Relaxed structures from a DFT study of the aqueous equilibrium [Ca(H2PO4)(H2O)7]⁺ ⇌ [Ca(HPO4)(H2O)7] + H⁺; ligand, in any protonation state: phosphate

They can include metastable forms and fragments. Learned potentials proposed many of the starting structures.

A dissolved species (1 Ca, 14 H, 10 O and 1 P atoms, charge +1, singlet), relaxed in B3LYP-D4 in a continuum of water:
26
pbc="F F F"
Ca 0.467 -0.49 -0.318
O -0.306 0.603 1.619
P -1.617 1.271 1.918
O -1.722 1.656 3.47
O -2.88 0.553 1.568
O -1.527 2.688 1.14
O -1.864 -1.143 -0.331
O -0.036 1.766 -1.106
O 0.886 -2.865 -0.625
O 1.939 -1.219 1.492
O 0.117 -0.878 -2.712
O 2.655 0.071 -1.18
H -0.928 2.087 3.831
H -2.357 3.196 1.13
H -2.381 -1.228 -1.146
H -2.409 -0.598 0.289
H -0.328 1.969 -2.007
H -0.598 2.303 -0.513
H 1.096 -3.466 0.107
H 0.41 -3.405 -1.274
H 2.07 -0.663 2.276
H 2.775 -1.695 1.371
H 0.87 -0.876 -3.324
H -0.602 -0.445 -3.197
H 2.82 0.749 -1.854
H 3.45 0.06 -0.625

A dissolved species (1 Ca, 16 H, 11 O and 1 P atoms, charge +1, singlet), relaxed in B3LYP-D4 in a continuum of water:
29
pbc="F F F"
Ca 0.574 -0.279 -0.378
O -0.493 1.419 1.055
P -1.626 1.298 2.031
O -1.81 2.647 2.877
O -1.59 0.175 3.016
O -2.946 1.208 1.097
O -0.097 1.89 -1.564
O 1.725 -0.257 -2.542
O 0.222 -1.438 1.736
O 0.148 -2.535 -1.338
O 2.666 -1.594 0.011
O -1.849 -0.617 -0.799
O 2.342 1.288 0.283
H 2.194 2.245 0.244
H 2.624 -2.363 0.6
H -2.208 -0.728 -1.692
H 0.813 -3.23 -1.218
H -0.824 1.85 -2.204
H -0.449 -0.998 2.313
H 1.605 0.494 -3.143
H 3.201 -1.885 -0.743
H -1.808 3.46 2.343
H -2.445 0.012 -0.347
H -0.701 -2.958 -1.14
H 3.257 1.157 -0.008
H 0.015 -2.384 1.758
H -0.514 2.145 -0.716
H 1.742 -1.04 -3.114
H -3.768 1.017 1.58

A dissolved species (1 Ca, 12 H, 9 O and 1 P atoms, charge +1, singlet), relaxed in B3LYP-D4 in a continuum of water:
23
pbc="F F F"
Ca 0.844 0.383 0.109
O -0.78 -0.348 -1.356
P -2.194 -0.745 -1.044
O -3.021 0.169 -0.195
O -2.058 -2.192 -0.333
O -2.903 -1.027 -2.452
O 1.383 2.202 -1.309
O 2.744 -0.747 -0.746
O 2.125 1.263 1.895
O -1.015 1.485 1.15
O 0.331 -1.692 1.196
H 3.055 1.071 2.094
H -1.866 1.121 0.801
H 3.034 -1.643 -0.514
H 0.343 -1.839 2.154
H 0.996 2.393 -2.178
H 1.819 1.848 2.605
H -0.5 -2.095 0.872
H -1.13 1.565 2.109
H -3.872 -1.095 -2.405
H 3.428 -0.391 -1.333
H -2.876 -2.515 0.083
H 2.114 2.83 -1.202

A dissolved species (1 Ca, 14 H, 10 O and 1 P atoms, charge +1, singlet), relaxed in B3LYP-D4 in a continuum of water:
26
pbc="F F F"
Ca -0.64 0.316 0.178
O 0.601 -0.96 -1.38
P 2.085 -1.089 -1.565
O 2.553 -2.045 -0.345
O 2.906 0.159 -1.612
O 2.432 -1.916 -2.894
O 1.062 1.875 -0.537
O 0.599 -1.263 1.559
O -0.261 1.682 2.184
O -2.365 -0.546 1.656
O -2.179 2.177 -0.082
O -2.227 -0.346 -1.538
H 3.515 -2.129 -0.236
H 1.934 -2.746 -2.991
H 1.85 1.422 -0.926
H 1.403 2.591 0.019
H 0.86 -1.062 2.47
H 1.389 -1.649 1.131
H -0.696 1.446 3.017
H 0.637 1.95 2.435
H -3.312 -0.489 1.455
H -2.254 -1.385 2.129
H -2.615 2.391 -0.921
H -2.034 3.028 0.358
H -3.192 -0.304 -1.455
H -2.049 -1.11 -2.108

A dissolved species (1 Ca, 14 H, 10 O and 1 P atoms, charge +1, singlet), relaxed in B3LYP-D4 in a continuum of water:
26
pbc="F F F"
Ca -0.24 0.371 0.572
O 0.823 -1.583 -2.52
P 1.622 -1.909 -1.166
O 2.912 -1.151 -1.108
O 2.018 -3.455 -1.33
O 0.669 -1.708 -0.013
O -0.012 1.509 2.676
O -2.196 1.806 0.672
O 0.469 2.013 -1.054
O -1.421 -0.287 -1.564
O -1.739 -1.123 1.708
O 2.19 0.604 0.908
H -0.036 -1.128 -2.331
H 1.257 -4.057 -1.396
H -0.738 1.742 3.275
H 0.782 1.47 3.231
H -2.145 2.74 0.93
H -2.89 1.766 -0.004
H 1.366 1.983 -1.422
H -0.094 2.335 -1.775
H -2.145 -0.929 -1.482
H -1.77 0.416 -2.135
H -2.363 -0.886 2.412
H -1.575 -2.072 1.815
H 2.639 0.063 0.213
H 2.62 1.472 0.887

A dissolved species (1 Ca, 16 H, 11 O and 1 P atoms, charge +1, singlet), relaxed in B3LYP-D4 in a continuum of water:
29
pbc="F F F"
Ca 0.227 0.625 0.193
O -0.243 -1.413 -1.393
P -1.439 -2.503 -1.468
O -2.69 -1.683 -1.462
O -1.179 -3.507 -2.536
O -1.356 -3.227 -0.012
O -0.713 1.659 2.252
O 1.209 1.127 -1.987
O -0.112 3.03 -0.243
O 2.117 -1.049 -0.179
O -2.131 0.677 -0.308
O -0.248 -1.259 1.662
O 2.126 1.47 1.44
H -0.274 1.51 3.104
H -2.536 1.425 -0.77
H -0.803 -1.08 2.435
H -0.316 3.547 0.551
H 2.397 -1.622 0.551
H 1.016 1.953 -2.456
H 2.186 2.371 1.793
H 3.04 1.203 1.254
H 2.934 -0.799 -0.637
H -2.454 -0.143 -0.768
H -0.816 -4.036 -0.011
H 0.528 3.565 -0.737
H 1.179 0.437 -2.668
H -0.652 -2.039 1.225
H 0.661 -1.767 -1.258
H -1.657 1.528 2.432

A dissolved species (1 Ca, 12 H, 9 O and 1 P atoms, charge +1, singlet), relaxed in B3LYP-D4 in a continuum of water:
23
pbc="F F F"
Ca -0.5 0.006 0.79
O 1.734 -1.075 -2.23
P 0.601 0.056 -2.469
O 1.215 1.419 -2.397
O 0.009 -0.239 -3.928
O -0.488 -0.291 -1.496
O -2.013 -1.816 0.957
O -2.374 1.392 1.205
O 0.665 2.024 0.228
O 1.481 -1.326 0.623
O 0.008 0.035 3.103
H 2.585 -0.89 -2.664
H 0.556 0.098 -4.658
H -2.368 -2.201 1.773
H -2.174 -2.476 0.265
H -3.285 1.111 1.384
H -2.39 2.362 1.215
H 1.397 2.393 0.745
H 0.979 1.987 -0.709
H 2.255 -1.29 1.205
H 1.829 -1.397 -0.288
H -0.481 0.506 3.796
H 0.758 -0.388 3.55

A dissolved species (1 Ca, 16 H, 11 O and 1 P atoms, charge +1, singlet), relaxed in B3LYP-D4 in a continuum of water:
29
pbc="F F F"
Ca -0.065 -0.273 -0.638
O 0.734 1.073 1.171
P 0.036 1.498 2.432
O -1.342 2.064 2.331
O 0.937 2.56 3.228
O -0.084 0.218 3.417
O 1.392 -2.043 0.297
O -1.239 -1.451 1.252
O -1.943 -1.396 -1.754
O -2.108 1.094 -0.117
O 2.263 0.619 -1.078
O -0.27 1.436 -2.397
O 0.783 -1.579 -2.586
H -1.969 1.534 0.757
H 1.892 2.378 3.199
H 0.754 -0.255 3.558
H 2.347 -2.003 0.136
H 1.304 -2.251 1.24
H -0.975 -1.124 2.131
H -2.204 -1.372 1.24
H -2.83 -1.371 -1.364
H -1.865 -2.277 -2.151
H -2.32 1.813 -0.731
H 3.007 0.014 -1.225
H 2.415 1 -0.196
H -1.123 1.619 -2.82
H 0.378 1.45 -3.119
H 0.361 -1.429 -3.446
H 1.734 -1.547 -2.769

A dissolved species with 12 outer waters (1 Ca, 40 H, 23 O and 1 P atoms, charge +1, singlet), relaxed in B3LYP-D4 in a continuum of water:
65
pbc="F F F"
Ca 0.495 -0.584 -0.504
O 0.246 0.909 1.268
P -0.752 1.064 2.382
O -0.466 2.385 3.211
O -0.874 -0.078 3.355
O -2.165 1.316 1.644
O -0.41 1.275 -1.991
O 1.524 -1.097 -2.695
O 0.096 -2.088 1.701
O -0.301 -2.837 -1.281
O 2.398 -1.985 0.31
O -2.035 -0.638 -0.35
O 2.443 1.027 -0.777
H 2.393 1.869 -0.264
H 1.931 -2.238 1.129
H -2.416 -0.424 -1.232
H 0.463 -3.465 -1.319
H -1.175 0.903 -2.486
H -0.202 -1.466 2.403
H 1.714 -0.289 -3.218
H 3.205 -1.486 0.575
H -0.256 3.182 2.617
H -2.283 0.096 0.25
H -0.947 -3.226 -0.662
H 2.518 1.303 -1.712
H -0.662 -2.682 1.557
H -0.8 2.002 -1.451
H 1.029 -1.682 -3.287
H -3.007 1.121 2.173
O -2.56 -0.12 -2.998
H -2.258 -0.988 -3.377
H -3.365 0.132 -3.473
O 3.477 1.622 2.756
H 3.896 0.964 2.153
H 4.195 1.943 3.322
O 4.339 -0.125 0.777
H 5.255 -0.165 0.466
H 3.823 0.341 0.072
O -3.046 -1.765 3.289
H -2.237 -1.202 3.355
H -2.915 -2.27 2.458
O 2.041 -4.238 -1.223
H 2.381 -3.468 -0.708
H 2.509 -4.204 -2.071
O 0.09 4.325 1.544
H 0.989 4.027 1.259
H -0.503 4.061 0.806
O -2.457 -3.04 0.776
H -2.479 -2.167 0.305
H -3.196 -3.561 0.431
O -4.32 0.602 2.928
H -4.033 -0.341 3.046
H -5.091 0.571 2.34
O -1.577 -2.535 -3.695
H -1.076 -2.696 -2.858
H -0.91 -2.542 -4.399
O 1.839 1.529 -3.463
H 0.936 1.645 -3.075
H 1.897 2.108 -4.237
O -1.614 3.176 -0.368
H -2.35 3.671 -0.761
H -2.019 2.574 0.294
O 2.521 3.278 0.831
H 3.215 3.896 0.555
H 2.902 2.773 1.597

A dissolved species with 12 outer waters (1 Ca, 38 H, 22 O and 1 P atoms, charge +1, singlet), relaxed in B3LYP-D4 in a continuum of water:
62
pbc="F F F"
Ca 0.415 -0.575 0.345
O -0.464 0.238 2.377
P -1.672 1.09 2.666
O -1.843 1.322 4.228
O -2.995 0.582 2.149
O -1.334 2.527 2.041
O -1.982 -0.572 -0.154
O 0.369 1.871 -0.045
O 0.189 -2.877 -0.277
O 1.559 -1.868 2.118
O 0.363 -0.472 -2.162
O 2.799 -0.137 -0.075
H -1.005 1.624 4.69
H -2.108 3.162 1.911
H -2.289 0.089 -0.821
H -2.481 -0.326 0.657
H 0.02 2.098 -0.941
H -0.244 2.278 0.605
H 0.859 -3.598 -0.158
H -0.312 -3.097 -1.078
H 1.524 -1.436 2.984
H 2.511 -2.047 1.951
H 1.234 -0.719 -2.538
H 0.143 0.423 -2.502
H 3.054 0.813 0.024
H 3.424 -0.67 0.467
O 4.177 -2.113 1.241
H 5.021 -2.092 1.715
H 4.321 -2.657 0.429
O 2.071 -4.809 0.005
H 2.86 -4.389 -0.414
H 2.31 -4.915 0.939
O -3.94 -0.782 -3.55
H -3.82 -0.609 -4.496
H -3.17 -1.342 -3.288
O 3.038 -1.301 -2.507
H 3.623 -0.848 -3.133
H 3.071 -0.768 -1.671
O -3.37 4.125 1.598
H -3.909 3.481 1.075
H -3.141 4.835 0.978
O -0.633 2.07 -2.56
H -1.595 1.891 -2.401
H -0.581 2.789 -3.207
O -4.496 1.961 0.375
H -5.434 1.751 0.495
H -4.005 1.407 1.04
O -1.809 -2.201 -2.458
H -2.121 -1.945 -1.568
H -1.022 -1.618 -2.561
O 0.376 2.102 5.455
H 1.144 1.693 5.025
H 0.521 3.057 5.356
O 2.995 2.563 0.224
H 3.304 3.071 -0.541
H 2.016 2.487 0.11
O 4.148 -3.438 -1.161
H 3.807 -2.734 -1.767
H 4.89 -3.86 -1.618
O -3.101 1.26 -1.907
H -3.549 0.616 -2.505
H -3.737 1.539 -1.209

A dissolved species (1 Ca, 15 H, 11 O and 1 P atoms, singlet), relaxed in B3LYP-D4 in a continuum of water:
28
pbc="F F F"
Ca -0.546 0.226 -0.254
O 0.747 -1.688 0.418
P 2.154 -1.437 0.975
O 2.904 -2.881 1.105
O 2.954 -0.579 -0.011
O 2.125 -0.9 2.395
O -1.851 -1.745 0.833
O -2.483 1.466 0.568
O -0.845 2.073 -1.871
O -1.98 -0.747 -1.956
O 1.135 -0.321 -2.079
O 1.465 1.713 0.034
O -0.224 0.492 2.238
H -0.127 1.389 2.587
H 2.187 1.033 0.058
H -1.721 2.436 -2.071
H -2.176 -1.581 1.731
H -2.086 -0.371 -2.844
H -2.954 1.163 1.36
H 1.385 0.4 -2.675
H -0.919 -2.048 0.946
H 1.531 2.178 0.881
H 3.036 -3.313 0.246
H -2.83 -1.163 -1.747
H -0.269 2.847 -1.77
H 0.637 0.037 2.438
H 1.927 -0.474 -1.507
H -3.174 1.798 -0.026

A dissolved species (1 Ca, 13 H, 10 O and 1 P atoms, singlet), relaxed in B3LYP-D4 in a continuum of water:
25
pbc="F F F"
Ca -0.526 0.371 -0.24
O 2.1 -0.496 2.495
P 2.231 -1.226 1.166
O 1.706 -0.384 -0.006
O 1.617 -2.622 1.146
O 3.847 -1.385 0.969
O -0.785 -0.219 -2.557
O -2.915 0.031 -0.054
O 1.214 1.932 -1.151
O -1.585 2.554 -0.452
O -0.126 0.905 2.068
O -0.855 -1.977 0.36
H 4.078 -1.903 0.181
H -0.036 -0.277 -3.17
H -1.411 -0.897 -2.854
H -3.341 -0.787 0.244
H -3.633 0.663 -0.206
H 1.356 2.082 -2.098
H 1.849 1.231 -0.886
H -1.048 3.361 -0.46
H -2.415 2.801 -0.016
H 0.696 0.416 2.37
H -0.78 0.804 2.775
H -1.265 -2.608 -0.248
H 0.027 -2.37 0.623

A dissolved species (1 Ca, 11 H, 9 O and 1 P atoms, singlet), relaxed in B3LYP-D4 in a continuum of water:
22
pbc="F F F"
Ca -0.198 -0.344 0.602
O 1.253 1.058 -0.46
P 1.06 1.524 -1.912
O -0.199 2.363 -2.075
O 1.167 0.349 -2.88
O 2.269 2.569 -2.256
O -1.741 -2.05 1.221
O 1.603 -1.454 1.698
O -1.82 1.164 -0.327
O -0.616 0.77 2.661
O 0.027 -1.578 -1.441
H 3.143 2.146 -2.244
H -1.955 -2.847 0.713
H -2.306 -2.08 2.009
H 2.524 -1.15 1.68
H 1.549 -2.082 2.435
H -1.335 1.69 -1.031
H -2.649 0.872 -0.732
H -1.279 1.46 2.818
H -0.234 0.57 3.529
H -0.71 -2.002 -1.905
H 0.45 -0.95 -2.101

A dissolved species (1 Ca, 15 H, 11 O and 1 P atoms, singlet), relaxed in B3LYP-D4 in a continuum of water:
28
pbc="F F F"
Ca -0.547 0.128 -0.232
O 0.717 -1.797 0.438
P 2.147 -1.713 0.973
O 2.987 -1.5 -0.441
O 2.353 -0.428 1.787
O 2.662 -2.961 1.64
O -1.901 -1.851 0.759
O -2.46 1.391 0.623
O -0.749 2.064 -1.768
O -2.07 -0.674 -1.959
O 1.022 -0.403 -2.107
O 1.474 1.558 0.197
O -0.254 0.322 2.292
H -0.3 1.211 2.675
H 1.955 0.948 0.821
H -1.589 2.528 -1.902
H -2.262 -1.705 1.646
H -2.178 -0.212 -2.804
H -3.18 1.684 0.043
H 1.309 0.342 -2.655
H -0.985 -2.179 0.903
H 1.316 2.366 0.707
H 3.927 -1.299 -0.31
H -2.951 -1.007 -1.732
H -0.086 2.767 -1.684
H 0.701 0.071 2.339
H 1.839 -0.749 -1.688
H -2.897 1.099 1.439

A dissolved species (1 Ca, 11 H, 9 O and 1 P atoms, singlet), relaxed in B3LYP-D4 in a continuum of water:
22
pbc="F F F"
Ca 0.349 -0.447 0.409
O -1.507 1.034 -3.224
P -0.39 1.639 -2.18
O -1.269 2.186 -1.046
O 0.436 0.441 -1.683
O 0.428 2.673 -2.914
O 0.368 -0.934 2.744
O -0.146 -2.732 0.009
O 0.344 1.868 1.103
O -2.031 -0.058 0.229
O 2.678 -0.902 0.367
H -0.278 2.222 0.411
H 3.295 -0.721 -0.359
H 0.475 -3.473 -0.065
H -2.6 0.059 1.004
H 0.237 -1.796 3.17
H -1.991 0.83 -0.223
H -0.007 2.159 1.957
H 3.205 -1.33 1.06
H 0.525 -0.306 3.466
H -1.103 0.687 -4.036
H -1.019 -3.098 -0.2

A dissolved species (1 Ca, 9 H, 8 O and 1 P atoms, singlet), relaxed in B3LYP-D4 in a continuum of water:
19
pbc="F F F"
Ca -0.258 0.109 0.399
O 0.283 -1.709 -1.021
P 1.794 -1.421 -0.993
O 2.031 -0.407 0.133
O 2.689 -2.628 -1.03
O 2.108 -0.502 -2.336
O 0.196 1.48 -1.546
O -2.588 -0.112 0.039
O -0.423 2.137 1.617
O -0.346 -1.059 2.459
H -0.496 1.778 -2.155
H -1.068 -1.088 3.105
H -0.337 3.041 1.275
H -3.023 -0.762 -0.535
H 2.026 -1.005 -3.162
H 0.403 -1.511 2.879
H 0.841 0.988 -2.096
H -3.299 0.444 0.393
H -0.532 2.227 2.576

A dissolved species with 12 outer waters (1 Ca, 39 H, 23 O and 1 P atoms, singlet), relaxed in B3LYP-D4 in a continuum of water:
64
pbc="F F F"
Ca -0.77 0.421 -0.461
O 0.625 -1.346 0.265
P 1.785 -1.333 1.256
O 2.499 -2.777 1.207
O 2.829 -0.277 0.859
O 1.294 -1.177 2.695
O -2.314 -1.194 0.721
O -2.584 1.94 0.233
O -0.953 2.331 -2.188
O -2.47 -0.343 -2.15
O 0.519 -0.325 -2.434
O 1.356 1.72 -0.21
O -0.45 0.932 2.114
H 0.076 1.749 2.248
H 1.988 1.033 0.13
H -1.519 3.073 -1.926
H -3.136 -0.771 1.014
H -2.182 -0.133 -3.067
H -2.907 1.762 1.143
H 0.378 0.049 -3.316
H -1.918 -1.589 1.544
H 1.311 2.375 0.52
H 2.67 -3.092 0.281
H -2.634 -1.311 -2.106
H -0.066 2.722 -2.382
H 0.121 0.211 2.467
H 1.493 -0.45 -2.325
H -3.371 1.849 -0.351
O 3.181 -0.807 -1.884
H 3.109 -1.784 -1.847
H 3.167 -0.544 -0.934
O 2.68 -3.546 -1.417
H 3.137 -4.359 -1.681
H 1.713 -3.734 -1.482
O 1.333 3.064 2.207
H 2.217 2.681 2.437
H 1.343 3.99 2.49
O -1.169 -2.295 2.919
H -1.57 -1.966 3.738
H -0.251 -1.915 2.909
O -2.696 -2.953 -1.334
H -3.495 -3.501 -1.297
H -2.665 -2.453 -0.481
O -3.029 1.177 2.889
H -3.126 1.883 3.546
H -2.053 1.057 2.777
O -1.432 0.824 -4.421
H -2.005 1.188 -5.112
H -1.328 1.54 -3.751
O 0.014 -3.663 -0.934
H 0.191 -2.81 -0.455
H -0.912 -3.579 -1.238
O 3.607 1.626 2.587
H 3.385 0.902 1.937
H 4.473 1.968 2.321
O -4.582 1.284 -1.561
H -4.714 1.893 -2.303
H -3.897 0.641 -1.874
O 2.783 -0.084 4.694
H 2.235 -0.548 4.014
H 3.226 0.603 4.158
O 1.661 3.085 -2.51
H 1.739 2.549 -1.68
H 2.059 2.537 -3.205

A dissolved species with 12 outer waters (1 Ca, 37 H, 22 O and 1 P atoms, singlet), relaxed in B3LYP-D4 in a continuum of water:
61
pbc="F F F"
Ca -1.016 0.019 0.028
O 1.466 -0.593 3.099
P 1.921 -0.947 1.697
O 1.251 -0.039 0.641
O 1.75 -2.412 1.3
O 3.508 -0.619 1.664
O -1.82 -0.204 -2.308
O -3.424 -0.672 0.109
O 0.1 1.725 -1.421
O -2.156 2.125 0.554
O -1.23 -0.356 2.419
O -0.594 -2.35 -0.065
H 3.936 -1.032 0.885
H -1.031 -0.349 -2.879
H -2.374 -1.006 -2.424
H -3.847 -0.79 0.973
H -3.924 0.044 -0.338
H -0.446 2.051 -2.151
H 0.894 1.351 -1.845
H -1.549 2.912 0.584
H -2.816 2.281 -0.151
H -0.351 -0.372 2.862
H -1.779 0.32 2.876
H -0.538 -2.778 -0.95
H 0.271 -2.52 0.385
O -0.323 4.089 0.874
H 0.518 3.563 0.922
H -0.204 4.684 0.118
O 3.8 -2.301 -0.712
H 3.421 -1.573 -1.248
H 3.048 -2.594 -0.157
O 2.254 1.931 3.771
H 1.936 1.008 3.591
H 1.558 2.338 4.308
O -3.899 1.546 -1.558
H -4.593 1.886 -2.142
H -3.242 1.108 -2.138
O 3.853 2.251 -0.943
H 3.239 2.46 -0.199
H 3.841 3.038 -1.508
O 0.538 -0.939 -3.548
H 1.279 -0.586 -2.999
H 0.792 -0.785 -4.47
O -0.664 -3.34 -2.654
H -1.62 -3.137 -2.633
H -0.243 -2.549 -3.056
O 1.936 2.553 1.068
H 2.146 2.498 2.03
H 1.633 1.63 0.865
O 2.445 -0.012 -1.769
H 2.012 -0.087 -0.876
H 3.032 0.772 -1.663
O -2.888 1.732 3.175
H -2.781 1.958 2.22
H -3.817 1.479 3.276
O -3.358 -2.515 -2.034
H -3.536 -2.062 -1.182
H -4.216 -2.584 -2.479
O 1.965 -4.387 3.134
H 2.042 -5.2 2.613
H 1.895 -3.662 2.46
